Relaxed structures: Cs2CaCl2I2

A uniaxial stress strained Cs2CaCl2I2 along [100]. Positive strain is tensile. Indices refer to the conventional cell of the ordered crystal (I4/mmm). The atoms and the rest of the lattice relaxed, so that the only stress is the imposed one.

Cs2CaCl2I2 (I4/mmm), relaxed in r2SCAN+D3(BJ)-ATM+SOC:
{"group": "I4/mmm", "cell": {"a": 5.453, "c": 18.977}, "sites": [["Ca", "2a", 0, 0, 0], ["Cl", "4c", 0, 0.5, 0], ["Cs", "4e", 0, 0, 0.3679], ["I", "4e", 0, 0, 0.1648]]}

Cs2CaCl2I2 (I4/mmm), -1.5% uniaxial strain along [100], relaxed in r2SCAN:
{"group": "Immm", "cell": {"a": 5.403, "b": 5.513, "c": 19.195}, "sites": [["Ca", "2a", 0, 0, 0], ["Cl", "2b", 0, 0.5, 0.5], ["Cl", "2d", 0, 0.5, 0], ["Cs", "4i", 0, 0, 0.3676], ["I", "4i", 0, 0, 0.1637]]}

Cs2CaCl2I2 (I4/mmm), -1.5% uniaxial strain along [100], relaxed in PBEsol:
{"group": "Immm", "cell": {"a": 5.327, "b": 5.433, "c": 18.864}, "sites": [["Ca", "2a", 0, 0, 0], ["Cl", "2b", 0, 0.5, 0.5], ["Cl", "2d", 0, 0.5, 0], ["Cs", "4i", 0, 0, 0.3674], ["I", "4i", 0, 0, 0.1644]]}

Cs2CaCl2I2 (I4/mmm), -1.5% uniaxial strain along [100], relaxed in r2SCAN+D3(BJ)-ATM+SOC:
{"group": "Immm", "cell": {"a": 5.372, "b": 5.479, "c": 19.014}, "sites": [["Ca", "2a", 0, 0, 0], ["Cl", "2b", 0, 0.5, 0.5], ["Cl", "2d", 0, 0.5, 0], ["Cs", "4i", 0, 0, 0.3677], ["I", "4i", 0, 0, 0.1648]]}

Cs2CaCl2I2 (I4/mmm), +1.5% uniaxial strain along [100], relaxed in r2SCAN:
{"group": "Immm", "cell": {"a": 5.461, "b": 5.567, "c": 19.117}, "sites": [["Ca", "2a", 0, 0, 0], ["Cl", "2b", 0, 0.5, 0.5], ["Cl", "2d", 0, 0.5, 0], ["Cs", "4i", 0, 0, 0.368], ["I", "4i", 0, 0, 0.1637]]}

Cs2CaCl2I2 (I4/mmm), +1.5% uniaxial strain along [100], relaxed in PBEsol:
{"group": "Immm", "cell": {"a": 5.384, "b": 5.489, "c": 18.788}, "sites": [["Ca", "2a", 0, 0, 0], ["Cl", "2b", 0, 0.5, 0.5], ["Cl", "2d", 0, 0.5, 0], ["Cs", "4i", 0, 0, 0.3679], ["I", "4i", 0, 0, 0.1644]]}

Cs2CaCl2I2 (I4/mmm), +1.5% uniaxial strain along [100], relaxed in r2SCAN+D3(BJ)-ATM+SOC:
{"group": "Immm", "cell": {"a": 5.428, "b": 5.535, "c": 18.94}, "sites": [["Ca", "2a", 0, 0, 0], ["Cl", "2b", 0, 0.5, 0.5], ["Cl", "2d", 0, 0.5, 0], ["Cs", "4i", 0, 0, 0.3681], ["I", "4i", 0, 0, 0.1647]]}

Cs2CaCl2I2 (I4/mmm), +3% uniaxial strain along [100], relaxed in r2SCAN:
{"group": "Immm", "cell": {"a": 5.438, "b": 5.65, "c": 19.08}, "sites": [["Ca", "2a", 0, 0, 0], ["Cl", "2b", 0, 0.5, 0.5], ["Cl", "2d", 0, 0.5, 0], ["Cs", "4i", 0, 0, 0.3682], ["I", "4i", 0, 0, 0.1637]]}

Cs2CaCl2I2 (I4/mmm), +3% uniaxial strain along [100], relaxed in PBEsol:
{"group": "Immm", "cell": {"a": 5.363, "b": 5.57, "c": 18.751}, "sites": [["Ca", "2a", 0, 0, 0], ["Cl", "2b", 0, 0.5, 0.5], ["Cl", "2d", 0, 0.5, 0], ["Cs", "4i", 0, 0, 0.3681], ["I", "4i", 0, 0, 0.1644]]}

Cs2CaCl2I2 (I4/mmm), +3% uniaxial strain along [100], relaxed in r2SCAN+D3(BJ)-ATM+SOC:
{"group": "Immm", "cell": {"a": 5.406, "b": 5.617, "c": 18.905}, "sites": [["Ca", "2a", 0, 0, 0], ["Cl", "2b", 0, 0.5, 0.5], ["Cl", "2d", 0, 0.5, 0], ["Cs", "4i", 0, 0, 0.3684], ["I", "4i", 0, 0, 0.1647]]}

Cs2CaCl2I2 (I4/mmm), +3% uniaxial strain along [100], other dimensions held, relaxed in r2SCAN:
{"group": "Immm", "cell": {"a": 5.485, "b": 5.65, "c": 19.158}, "sites": [["Ca", "2a", 0, 0, 0], ["Cl", "2b", 0, 0.5, 0.5], ["Cl", "2d", 0, 0.5, 0], ["Cs", "4i", 0, 0, 0.3684], ["I", "4i", 0, 0, 0.1631]]}

Cs2CaCl2I2 (I4/mmm), +3% uniaxial strain along [100], other dimensions held, relaxed in PBEsol:
{"group": "Immm", "cell": {"a": 5.408, "b": 5.57, "c": 18.825}, "sites": [["Ca", "2a", 0, 0, 0], ["Cl", "2b", 0, 0.5, 0.5], ["Cl", "2d", 0, 0.5, 0], ["Cs", "4i", 0, 0, 0.3682], ["I", "4i", 0, 0, 0.1639]]}

Cs2CaCl2I2 (I4/mmm), +3% uniaxial strain along [100], other dimensions held, relaxed in r2SCAN+D3(BJ)-ATM+SOC:
{"group": "Immm", "cell": {"a": 5.453, "b": 5.617, "c": 18.979}, "sites": [["Ca", "2a", 0, 0, 0], ["Cl", "2b", 0, 0.5, 0.5], ["Cl", "2d", 0, 0.5, 0], ["Cs", "4i", 0, 0, 0.3685], ["I", "4i", 0, 0, 0.1642]]}
